Relaxed structures from a DFT study of atomic P adsorbed on Si-terminated tetragonal WSi2(112)

They can include metastable forms and reference structures, such as a clean host or a free molecule. Learned potentials proposed many of the starting structures, and made any amorphous part.

A slab (PSi60W24), relaxed in rev-vdW-DF2 with the first 48 atoms held:
85
Lattice="12.8777 0 0 -3.2607 9.6582 0 0 0 22.5" pbc="T T F"
Si 3.079 3.092 6
Si 9.518 3.092 6
Si -0.154 6.311 6
Si 6.285 6.311 6
Si 3.051 9.531 6
Si 9.49 9.531 6
Si 5.51 2.3 6.67
Si 11.949 2.3 6.67
Si 2.276 5.519 6.67
Si 8.715 5.519 6.67
Si -0.957 8.739 6.67
Si 5.482 8.739 6.67
W 1.479 1.485 7.322
W 7.918 1.485 7.322
W 4.685 4.705 7.322
W 11.124 4.705 7.322
W 1.451 7.924 7.322
W 7.89 7.924 7.322
Si 3.887 0.671 7.973
Si 10.326 0.671 7.973
Si 0.654 3.89 7.973
Si 7.093 3.89 7.973
Si 3.86 7.109 7.973
Si 10.299 7.109 7.973
Si 3.085 3.098 8.643
Si 9.524 3.098 8.643
Si -0.148 6.317 8.643
Si 6.29 6.317 8.643
Si 3.057 9.537 8.643
Si 9.496 9.537 8.643
W 5.493 2.283 9.294
W 11.932 2.283 9.294
W 2.26 5.503 9.294
W 8.699 5.503 9.294
W -0.973 8.722 9.294
W 5.465 8.722 9.294
Si 1.462 1.468 9.946
Si 7.901 1.468 9.946
Si 4.668 4.688 9.946
Si 11.107 4.688 9.946
Si 1.435 7.907 9.946
Si 7.874 7.907 9.946
Si 3.893 0.676 10.616
Si 10.332 0.676 10.616
Si 0.66 3.896 10.616
Si 7.099 3.896 10.616
Si 3.866 7.115 10.616
Si 10.304 7.115 10.616
W 3.08 3.088 11.285
W 9.514 3.095 11.276
W -0.143 6.305 11.332
W 6.28 6.307 11.265
W 3.044 9.528 11.274
W 9.483 9.532 11.266
Si 5.504 2.289 11.883
Si 11.944 2.291 11.867
Si 2.263 5.514 11.939
Si 8.71 5.511 11.88
Si -0.961 8.738 11.885
Si 5.474 8.743 11.877
Si 1.442 1.485 12.727
Si 4.7 4.688 12.654
Si 1.46 7.931 12.74
Si 7.842 7.902 12.743
Si 7.895 1.458 12.755
Si 11.085 4.698 12.76
W 3.913 0.706 13.183
W 10.347 0.692 13.173
W 0.684 3.896 13.211
W 7.114 3.924 13.187
W 3.907 7.141 13.172
W 10.296 7.156 13.171
Si 3.07 3.062 13.903
Si 9.467 3.109 13.895
Si 6.237 6.294 13.884
Si -0.291 6.447 13.927
Si 3.046 9.501 13.89
Si 9.436 9.544 13.874
Si 11.827 2.448 14.349
Si 5.637 2.264 14.393
Si 8.623 5.729 14.395
Si 5.529 8.782 14.39
Si -1.118 9.014 14.399
Si 2.642 5.387 14.481
P 0.636 5.181 15.475

A slab (PSi60W24), relaxed in rev-vdW-DF2 with the first 48 atoms held:
85
Lattice="12.8777 0 0 -3.2607 9.6582 0 0 0 22.5" pbc="T T F"
Si 3.079 3.092 6
Si 9.518 3.092 6
Si -0.154 6.311 6
Si 6.285 6.311 6
Si 3.051 9.531 6
Si 9.49 9.531 6
Si 5.51 2.3 6.67
Si 11.949 2.3 6.67
Si 2.276 5.519 6.67
Si 8.715 5.519 6.67
Si -0.957 8.739 6.67
Si 5.482 8.739 6.67
W 1.479 1.485 7.322
W 7.918 1.485 7.322
W 4.685 4.705 7.322
W 11.124 4.705 7.322
W 1.451 7.924 7.322
W 7.89 7.924 7.322
Si 3.887 0.671 7.973
Si 10.326 0.671 7.973
Si 0.654 3.89 7.973
Si 7.093 3.89 7.973
Si 3.86 7.109 7.973
Si 10.299 7.109 7.973
Si 3.085 3.098 8.643
Si 9.524 3.098 8.643
Si -0.148 6.317 8.643
Si 6.29 6.317 8.643
Si 3.057 9.537 8.643
Si 9.496 9.537 8.643
W 5.493 2.283 9.294
W 11.932 2.283 9.294
W 2.26 5.503 9.294
W 8.699 5.503 9.294
W -0.973 8.722 9.294
W 5.465 8.722 9.294
Si 1.462 1.468 9.946
Si 7.901 1.468 9.946
Si 4.668 4.688 9.946
Si 11.107 4.688 9.946
Si 1.435 7.907 9.946
Si 7.874 7.907 9.946
Si 3.893 0.676 10.616
Si 10.332 0.676 10.616
Si 0.66 3.896 10.616
Si 7.099 3.896 10.616
Si 3.866 7.115 10.616
Si 10.304 7.115 10.616
W 3.071 3.089 11.277
W 9.529 3.092 11.299
W -0.149 6.3 11.292
W 6.282 6.319 11.306
W 3.046 9.529 11.285
W 9.482 9.53 11.274
Si 5.494 2.295 11.879
Si 11.948 2.284 11.895
Si 2.263 5.519 11.889
Si 8.714 5.504 11.89
Si -0.976 8.734 11.887
Si 5.481 8.734 11.888
Si 11.139 4.657 12.63
Si 1.464 1.435 12.746
Si 7.879 1.452 12.721
Si 4.649 4.66 12.729
Si 1.454 7.905 12.722
Si 7.865 7.933 12.705
W 3.915 0.709 13.186
W 10.369 0.71 13.2
W 0.694 3.915 13.178
W 7.103 3.906 13.162
W 10.341 7.111 13.159
W 3.878 7.152 13.192
Si 3.075 3.043 13.895
Si 9.437 3.072 13.909
Si -0.117 6.267 13.924
Si 6.167 6.284 13.916
Si 9.512 9.435 13.91
Si 3.024 9.521 13.907
Si -0.58 2.108 14.398
Si 5.632 2.308 14.394
Si 2.531 5.395 14.409
Si 8.445 5.817 14.393
Si -0.681 8.611 14.395
Si 5.437 8.936 14.403
P 10.527 5.191 15.032
